Relaxed crystal structures

Ag2HgGeSe4 (I-42m), relaxed in r2SCAN+rVV10:
{"group": "I-42m", "cell": {"a": 5.889, "c": 12.052}, "sites": [["Ag", "4d", 0, 0.5, 0.25], ["Hg", "2a", 0, 0, 0], ["Ge", "2b", 0, 0, 0.5], ["Se", "8i", 0.2273, 0.2273, 0.38]]}

Ag2HgGeSe4 (I-4), relaxed in r2SCAN+rVV10:
{"group": "I-4", "cell": {"a": 6.029, "c": 11.514}, "sites": [["Ag", "2a", 0, 0, 0], ["Ag", "2c", 0, 0.5, 0.25], ["Hg", "2b", 0, 0, 0.5], ["Ge", "2d", 0, 0.5, 0.75], ["Se", "8g", 0.2342, 0.2731, 0.6337]]}

Ag2MgGeSe4 (I-4), relaxed in r2SCAN+rVV10:
{"group": "I-4", "cell": {"a": 5.997, "c": 11.311}, "sites": [["Ag", "2a", 0, 0, 0], ["Ag", "2c", 0, 0.5, 0.25], ["Mg", "2b", 0, 0, 0.5], ["Ge", "2d", 0, 0.5, 0.75], ["Se", "8g", 0.2252, 0.2665, 0.63]]}

Rb2Ag2ZrSe4 (C222), relaxed in r2SCAN+rVV10:
{"group": "C222", "cell": {"a": 6.198, "b": 13.834, "c": 6.181}, "sites": [["Rb", "4k", 0.25, 0.25, 0.2655], ["Ag", "2a", 0, 0, 0], ["Ag", "2c", 0.5, 0, 0.5], ["Zr", "2b", 0, 0.5, 0], ["Se", "8l", 0.2344, 0.3899, 0.7665]]}

Rb2Ag2SnSe4 (C222), relaxed in r2SCAN+rVV10:
{"group": "C222", "cell": {"a": 6.403, "b": 13.632, "c": 6.252}, "sites": [["Rb", "4k", 0.25, 0.25, 0.2576], ["Ag", "2a", 0, 0, 0], ["Ag", "2c", 0.5, 0, 0.5], ["Sn", "2b", 0, 0.5, 0], ["Se", "8l", 0.2285, 0.3871, 0.772]]}

K2Ag2ZrSe4 (C222), relaxed in r2SCAN+rVV10:
{"group": "C222", "cell": {"a": 6.131, "b": 13.588, "c": 6.113}, "sites": [["K", "4k", 0.25, 0.25, 0.2605], ["Ag", "2a", 0, 0, 0], ["Ag", "2c", 0.5, 0, 0.5], ["Zr", "2b", 0, 0.5, 0], ["Se", "8l", 0.235, 0.3864, 0.7652]]}

Ag2HgGeSe4 (I-4), relaxed in r2SCAN:
{"group": "I-4", "cell": {"a": 6.063, "c": 11.597}, "sites": [["Ag", "2a", 0, 0, 0], ["Ag", "2c", 0, 0.5, 0.25], ["Hg", "2b", 0, 0, 0.5], ["Ge", "2d", 0, 0.5, 0.75], ["Se", "8g", 0.2331, 0.2737, 0.6339]]}
